Relaxed point defects in Ga4SnSb2Te (I-42m)

Each is one defect in a periodic cell, named by the atoms that it adds and removes. Nearby atoms may have rearranged, and its site needn't be the most stable one. Unless it was free, the lattice is the bulk crystal's, which may come from another functional.

One interstitial H atom (Ga16HSb8Sn4Te4), relaxed in r2SCAN+rVV10 with the lattice free:
33
Lattice="6.1694 6.1694 0.0406 6.1934 -6.1934 0 -0.0766 18.5036 -12.3055" pbc="T T T"
Te 3.052 15.435 -12.274
Sn 6.12 18.503 -12.273
H 11.391 17.58 -11.521
Ga 4.648 17.031 -10.7
Ga 7.607 19.989 -10.717
Ga 7.646 13.834 -10.636
Ga 10.522 16.711 -10.372
Sb 9.275 12.342 -9.163
Sb 6.153 15.464 -9.163
Sb 6.271 9.209 -9.144
Sb 3.02 12.46 -9.144
Ga 4.604 7.757 -7.667
Ga 1.568 10.793 -7.667
Ga 7.813 10.756 -7.62
Ga 4.567 14.002 -7.62
Sn 3.08 9.268 -6.165
Te 6.175 6.171 -6.085
Te 6.183 12.372 -6.119
Sn 9.289 9.285 -6.049
Ga 1.608 7.797 -4.575
Ga 4.568 10.757 -4.613
Ga 4.591 4.587 -4.507
Ga 7.78 7.776 -4.538
Sb 9.303 6.16 -3.067
Sb 6.165 9.298 -3.067
Sb 6.204 3.074 -3.028
Sb 3.079 6.199 -3.028
Ga 10.844 1.544 -1.553
Ga 7.742 4.646 -1.553
Ga 7.651 -1.491 -1.544
Ga 4.706 1.453 -1.544
Sn 0.234 0.229 -0.19
Te 3.047 3.043 -0.031

One interstitial Mg atom (Ga32MgSb16Sn8Te8), relaxed in r2SCAN+rVV10 with the lattice free:
65
Lattice="-12.3094 0.0063 0.0047 0.0063 -12.3094 -0.0047 -12.3078 -12.2983 12.3886" pbc="T T T"
Te -3.073 -9.214 0.005
Ga -13.799 -13.783 1.536
Ga -7.57 -13.712 1.543
Ga -10.807 -10.79 1.536
Ga -10.884 -4.71 1.547
Ga -4.662 -10.806 1.569
Ga -13.789 -7.618 1.574
Ga -7.626 -7.608 1.565
Ga -4.679 -4.66 1.565
Sb -6.13 -15.372 3.122
Sb -3.065 -12.296 3.087
Sb -9.189 -12.211 3.071
Sb -12.3 -9.215 3.091
Sb -6.137 -9.197 3.091
Sb -9.224 -6.15 3.126
Sb -3.089 -6.15 3.091
Sb -12.385 -3.091 3.076
Ga -9.355 -15.234 3.254
Ga -13.932 -16.866 4.624
Ga -16.846 -13.869 4.643
Ga -7.723 -10.657 4.624
Ga -13.963 -10.627 4.608
Ga -16.865 -7.724 4.621
Ga -10.721 -7.743 4.643
Ga -7.678 -16.911 4.753
Mg -10.985 -13.605 4.777
Te -12.309 -18.443 6.192
Sn -15.375 -15.36 6.204
Sn -9.25 -15.339 6.189
Te -18.456 -12.274 6.197
Sn -15.412 -9.177 6.202
Sn -9.229 -9.214 6.204
Te -18.4 -18.493 6.256
Te -12.502 -12.088 6.409
Ga -16.837 -16.835 7.784
Ga -10.697 -16.849 7.75
Ga -13.959 -13.884 7.829
Ga -7.741 -13.892 7.75
Ga -16.864 -10.686 7.771
Ga -10.705 -10.63 7.829
Ga -7.754 -7.752 7.784
Ga -13.903 -7.726 7.771
Sb -18.451 -21.517 9.302
Sb -12.304 -21.486 9.326
Sb -15.376 -18.441 9.302
Sb -9.226 -18.444 9.28
Sb -18.454 -15.357 9.285
Sb -12.302 -15.365 9.283
Sb -15.413 -12.279 9.331
Sb -9.225 -12.288 9.283
Ga -16.98 -19.912 10.83
Ga -10.808 -19.907 10.816
Ga -19.942 -16.951 10.797
Ga -13.787 -16.948 10.811
Ga -16.992 -13.775 10.82
Ga -10.828 -13.761 10.802
Ga -19.95 -10.796 10.816
Ga -13.787 -10.802 10.834
Te -21.537 -15.355 12.347
Sn -24.603 -24.592 12.385
Sn -18.423 -24.56 12.35
Te -21.529 -21.489 12.372
Sn -12.332 -18.469 12.35
Sn -18.471 -18.422 12.38
Te -15.403 -15.363 12.372

One interstitial Al atom (AlGa32Sb16Sn8Te8), relaxed in r2SCAN+rVV10 with the lattice free:
65
Lattice="-12.3205 0.0084 -0.0026 0.0084 -12.3205 -0.0026 -12.3095 -12.3095 12.409" pbc="T T T"
Ga -7.691 -7.693 1.413
Ga -7.631 -13.739 1.522
Ga -4.624 -10.834 1.517
Ga -13.737 -7.633 1.522
Ga -10.832 -4.626 1.517
Al -4.564 -4.567 1.483
Ga -13.752 -13.754 1.559
Ga -10.837 -10.839 1.553
Sb -6.134 -9.252 3.042
Sb -9.25 -6.136 3.042
Sb -12.283 -15.366 3.076
Sb -6.133 -15.316 3.061
Sb -15.364 -12.286 3.076
Sb -9.218 -12.288 3.079
Sb -12.286 -9.221 3.079
Sb -15.314 -6.135 3.061
Ga -6.143 -6.145 3.071
Ga -13.866 -16.839 4.626
Ga -7.794 -16.787 4.634
Ga -16.836 -13.869 4.626
Ga -10.699 -13.881 4.612
Ga -13.879 -10.701 4.612
Ga -7.74 -10.695 4.618
Ga -16.785 -7.796 4.634
Ga -10.692 -7.742 4.618
Te -18.442 -18.444 6.234
Sn -15.373 -15.375 6.184
Sn -9.248 -15.334 6.228
Te -12.29 -12.292 6.176
Te -6.13 -12.289 6.176
Sn -15.332 -9.25 6.228
Sn -9.204 -9.207 6.189
Te -12.287 -6.132 6.176
Ga -13.888 -13.891 7.742
Ga -10.692 -10.694 7.741
Ga -10.7 -16.864 7.762
Ga -16.838 -16.84 7.774
Ga -7.713 -13.88 7.758
Ga -16.861 -10.703 7.762
Ga -13.878 -7.716 7.758
Ga -7.735 -7.737 7.775
Sb -15.361 -18.452 9.278
Sb -9.215 -18.457 9.281
Sb -18.45 -15.364 9.278
Sb -12.291 -15.37 9.272
Sb -15.368 -12.293 9.272
Sb -9.215 -12.297 9.266
Sb -18.455 -9.217 9.281
Sb -12.294 -9.218 9.266
Ga -16.95 -19.951 10.799
Ga -10.821 -19.94 10.786
Ga -19.949 -16.952 10.799
Ga -13.753 -16.98 10.789
Ga -16.977 -13.755 10.789
Ga -10.809 -13.773 10.802
Ga -19.938 -10.823 10.786
Ga -13.771 -10.811 10.802
Te -21.586 -21.589 12.321
Sn -18.43 -18.433 12.341
Te -15.319 -15.321 12.338
Te -15.348 -21.532 12.373
Sn -12.276 -18.45 12.363
Te -21.53 -15.351 12.373
Sn -18.448 -12.278 12.363
Sn -12.294 -12.296 12.372

One interstitial N atom (Ga32NSb16Sn8Te8), relaxed in r2SCAN+rVV10 with the lattice free:
65
Lattice="12.2362 0 0.0988 0.0997 -0.0001 12.2889 -12.1363 -12.4354 12.1899" pbc="T T T"
Ga 4.687 -1.484 1.592
Ga 10.741 -1.442 1.604
Sb 6.169 -3.082 3.112
Sb 3.01 -0.072 3.06
Ga -1.634 -4.576 4.513
Ga 4.561 -4.557 4.612
Ga 1.557 -1.699 4.551
Ga 7.748 -1.604 4.661
Te -0.01 -6.064 6.126
Te 0.017 -0.045 6.063
Te 6.248 -6.063 6.212
Sn 3.118 -3.057 6.169
Sn 9.237 -3.062 6.218
Te 6.22 -0.046 6.276
Ga -4.365 -4.575 7.727
Ga 1.676 -4.557 7.726
Ga -1.51 -1.603 7.677
Ga 4.68 -1.699 7.788
Ga 4.799 -7.573 7.899
Sb -6.015 -9.317 9.188
Sb -2.921 -6.253 9.194
Sb 0.068 -3.082 9.227
Sb 3.163 -6.085 9.327
Sb 3.227 -0.071 9.278
Sb 6.277 -3.11 9.352
Ga -4.519 -7.722 10.726
Ga 1.58 -7.742 10.669
Ga -1.376 -4.727 10.721
Ga 1.55 -1.483 10.746
Ga 7.732 -1.442 10.833
Ga 4.777 -4.676 10.88
Sn 0.106 -6.249 12.238
Sn -5.999 -12.373 12.262
Sn 0.099 -12.373 12.266
Te -2.95 -9.345 12.264
Te 3.168 -9.296 12.313
Sn -6.006 -6.249 12.29
Te -2.95 -3.099 12.264
Te 3.168 -3.027 12.313
Ga 1.559 -4.675 13.747
Ga 1.601 -10.92 13.837
Ga -1.38 -7.722 13.802
Ga -4.523 -4.727 13.807
Ga -7.48 -7.742 13.859
Ga -4.666 -10.875 13.95
Sb -2.969 -12.393 15.34
Sb 0.115 -9.316 15.341
Sb -2.978 -6.253 15.335
Sb 3.173 -6.084 15.299
Sb 0.059 -3.11 15.275
Sb -6.257 -9.357 15.596
Ga 1.539 -7.572 16.728
Ga -1.473 -10.811 16.858
Ga -4.466 -7.84 16.879
Ga -7.819 -11.144 17.073
N -9.018 -10.53 18.36
Sn -2.9 -9.28 18.409
Sn 3.222 -8.501 18.455
Ga -10.218 -11.141 19.646
Ga -1.335 -7.84 19.939
Ga -4.326 -10.81 19.96
Sb 0.456 -9.357 21.223
Sb -2.831 -12.393 21.477
Ga -1.135 -10.875 22.868
Ga -7.401 -10.92 22.98

One interstitial Be atom (BeGa32Sb16Sn8Te8), relaxed in r2SCAN+rVV10 with the lattice free:
65
Lattice="-12.2697 0.0221 -0.0647 0.0219 -12.2697 0.0645 -12.1832 -12.3122 12.4157" pbc="T T T"
Ga -1.514 -13.632 1.536
Ga -10.877 -4.55 1.506
Ga -4.763 -4.589 1.471
Ga -7.637 -13.685 1.568
Ga -10.825 -10.718 1.551
Ga -4.688 -10.735 1.568
Ga -7.655 -7.548 1.551
Ga -1.553 -7.518 1.571
Sb -12.38 -15.198 3.009
Sb -3.174 -5.993 3.009
Sb -6.152 -15.272 3.111
Sb -9.239 -12.226 3.088
Sb -3.101 -12.22 3.111
Sb -12.322 -9.104 3.051
Sb -6.147 -9.134 3.088
Sb -9.268 -6.051 3.051
Be -14.178 -4.194 3.967
Ga -10.489 -7.884 4.525
Ga -7.717 -16.776 4.64
Ga -16.738 -13.883 4.597
Ga -10.739 -13.837 4.596
Ga -7.622 -10.751 4.606
Ga -13.866 -10.634 4.576
Ga -4.535 -7.633 4.596
Ga -12.904 -5.469 5.047
Sn -15.169 -15.451 6.008
Sn -15.338 -9.125 6.108
Te -6.131 -18.37 6.233
Sn -9.226 -15.304 6.173
Te -6.061 -12.312 6.203
Te -12.273 -12.22 6.169
Sn -9.063 -9.31 6.194
Te -11.613 -19.007 6.912
Ga -16.72 -16.772 7.665
Ga -13.848 -13.901 7.665
Ga -7.707 -13.863 7.749
Ga -16.779 -10.643 7.685
Ga -10.66 -10.675 7.762
Ga -7.698 -7.713 7.762
Ga -13.912 -7.847 7.886
Ga -10.504 -16.73 7.951
Sb -18.346 -15.313 9.199
Sb -15.307 -12.274 9.199
Sb -18.376 -9.188 9.225
Sb -15.317 -18.362 9.306
Sb -12.259 -15.303 9.306
Sb -9.163 -12.266 9.289
Sb -12.239 -21.554 9.429
Sb -21.336 -18.359 9.365
Ga -16.904 -13.716 10.744
Ga -16.876 -19.883 10.826
Ga -19.747 -16.882 10.823
Ga -13.706 -16.915 10.843
Ga -10.738 -13.744 10.826
Ga -13.738 -10.874 10.823
Ga -19.836 -10.784 10.767
Ga -10.738 -19.882 10.876
Te -21.413 -15.322 12.34
Te -15.323 -15.297 12.344
Sn -18.34 -24.528 12.411
Sn -12.182 -24.528 12.438
Te -21.414 -21.455 12.389
Te -15.276 -21.478 12.405
Sn -18.362 -18.416 12.374
Sn -12.226 -18.395 12.415
